Relaxed surfaces of SrIr2Sb2 (P4/nmm)

Miller indices refer to the conventional cell with roughly a = 4.4 Å, c = 10.6 Å. A slab's termination, or an adsorbate's site, needn't be the most stable one. Unless it was free, the lattice is the bulk crystal's, which may come from another functional.

A (100) slab (12 Ir, 12 Sb and 6 Sr atoms), relaxed in r2SCAN:
30
Lattice="4.5689 0 0 0 10.601 0 0 0 26.8223" pbc="T T F"
Sb 3.427 5.148 7.386
Sb 1.142 1.146 7.686
Ir 1.142 3.841 7.664
Sr 1.142 8.162 7.807
Ir 3.427 0.089 8.303
Ir 3.427 6.532 9.748
Sb 1.142 5.267 9.81
Sr 3.427 2.661 9.945
Ir 1.142 10.534 10.168
Sb 3.427 9.096 10.258
Ir 1.142 4.106 12.187
Sb 3.427 5.395 12.2
Sb 1.142 1.47 12.291
Ir 3.427 0.002 12.366
Sr 1.142 7.851 12.365
Sr 3.427 2.75 14.457
Sb 3.427 9.131 14.531
Ir 1.142 10.599 14.457
Sb 1.142 5.206 14.622
Ir 3.427 6.495 14.636
Sb 1.142 1.505 16.564
Ir 3.427 0.067 16.655
Sr 1.142 7.94 16.877
Sb 3.427 5.334 17.012
Ir 1.142 4.069 17.074
Ir 1.142 10.512 18.519
Sr 3.427 2.439 19.016
Sb 3.427 9.455 19.136
Ir 3.427 6.76 19.158
Sb 1.142 5.453 19.437

A (101) slab (12 Ir, 12 Sb and 6 Sr atoms), relaxed in r2SCAN:
30
Lattice="4.5689 0 0 0 11.5436 0 0 0 27.9827" pbc="T T F"
Sr 3.427 6.252 8.09
Sb 3.427 2.768 8.54
Ir 1.142 3.93 9.184
Sb 3.427 9.584 9.246
Ir 1.142 8.344 9.373
Ir 3.427 0.576 10.145
Sb 1.142 1.7 10.634
Sb 1.142 6.103 10.557
Ir 3.427 7.454 11.041
Sr 3.427 4.017 11.866
Sr 1.142 9.938 11.949
Sb 3.427 0.71 12.826
Ir 1.142 6.582 13.087
Ir 1.142 1.903 13.298
Sb 3.427 7.935 13.612
Sb 1.142 4.302 14.371
Ir 3.427 10.334 14.684
Ir 3.427 5.655 14.896
Sb 1.142 11.527 15.157
Sr 3.427 2.299 16.033
Sr 1.142 8.22 16.117
Ir 1.142 4.783 16.942
Sb 3.427 10.537 17.349
Sb 3.427 6.134 17.426
Ir 1.142 0.118 17.838
Ir 3.427 3.893 18.609
Sb 1.142 2.653 18.737
Ir 3.427 8.307 18.799
Sb 1.142 9.469 19.442
Sr 1.142 5.985 19.893

A (201) slab (20 Ir, 20 Sb and 10 Sr atoms), relaxed in r2SCAN:
50
Lattice="4.5689 0 0 0 21.6887 0 0 0 27.68" pbc="T T F"
Sr 3.427 7.481 8.029
Sb 3.427 10.95 8.593
Ir 1.142 9.774 8.944
Sb 3.427 4.135 9.081
Ir 3.427 13.553 9.218
Sb 1.142 14.874 9.179
Ir 1.142 5.401 9.51
Sr 3.427 17.496 10.053
Sb 1.142 7.777 10.49
Sb 3.427 21.262 10.564
Ir 3.427 9.206 10.73
Ir 1.142 20.053 10.942
Ir 3.427 2.248 11.041
Sr 1.142 11.871 11.167
Sb 1.142 3.458 11.321
Sb 3.427 14.375 11.656
Ir 1.142 15.612 11.865
Sr 3.427 5.951 12.133
Sb 1.142 18.105 12.582
Ir 3.427 19.502 12.683
Ir 1.142 8.733 12.875
Sr 1.142 0.441 13.11
Sb 3.427 10.175 13.157
Sb 3.427 2.866 13.651
Ir 3.427 12.751 13.764
Ir 1.142 4.125 13.916
Sb 1.142 14.011 14.029
Sb 1.142 6.701 14.523
Sr 3.427 16.435 14.57
Ir 3.427 8.144 14.805
Ir 1.142 19.063 14.997
Sb 3.427 20.46 15.098
Sr 1.142 10.926 15.547
Ir 3.427 1.265 15.815
Sb 1.142 2.501 16.024
Sb 3.427 13.418 16.359
Sr 3.427 5.005 16.514
Ir 1.142 14.628 16.639
Ir 3.427 18.512 16.738
Ir 1.142 7.67 16.95
Sb 1.142 17.303 17.116
Sb 3.427 9.1 17.19
Sr 1.142 21.069 17.627
Ir 3.427 11.475 18.17
Sb 3.427 2.002 18.501
Ir 1.142 3.323 18.462
Sb 1.142 12.741 18.599
Ir 3.427 7.102 18.736
Sb 1.142 5.927 19.087
Sr 1.142 9.396 19.651

A (103) slab (16 Ir, 16 Sb and 8 Sr atoms), relaxed in r2SCAN:
40
Lattice="4.5689 0 0 0 17.3279 0 0 0 25.1832" pbc="T T F"
Sb 3.427 2.562 7.452
Ir 3.427 17.274 8.033
Sb 1.142 8.202 8.208
Ir 1.142 10.708 8.437
Sr 1.142 14.424 8.437
Sr 3.427 5.721 8.457
Ir 1.142 3.25 8.61
Sb 1.142 0.637 8.891
Sb 3.427 11.749 8.866
Ir 3.427 8.974 9.336
Sb 3.427 16.09 10.338
Ir 1.142 7.275 10.678
Sb 1.142 4.671 10.756
Ir 3.427 13.476 10.864
Sr 3.427 2.165 11.011
Ir 1.142 16.891 11.334
Sr 1.142 10.779 11.381
Sb 3.427 8.168 11.801
Ir 3.427 5.536 11.943
Sb 1.142 14.285 11.877
Ir 1.142 3.821 13.24
Sb 3.427 12.4 13.307
Sb 1.142 1.188 13.382
Ir 3.427 9.794 13.849
Sr 3.427 15.906 13.803
Sr 1.142 7.192 14.173
Ir 1.142 13.209 14.319
Sb 3.427 4.685 14.427
Ir 3.427 2.082 14.506
Sb 1.142 10.595 14.845
Ir 1.142 0.382 15.848
Sb 3.427 8.72 16.292
Sb 1.142 14.936 16.318
Ir 3.427 6.107 16.573
Sr 1.142 3.636 16.726
Sr 3.427 12.261 16.746
Ir 3.427 15.977 16.746
Sb 3.427 1.155 16.975
Ir 1.142 9.411 17.15
Sb 1.142 6.795 17.731
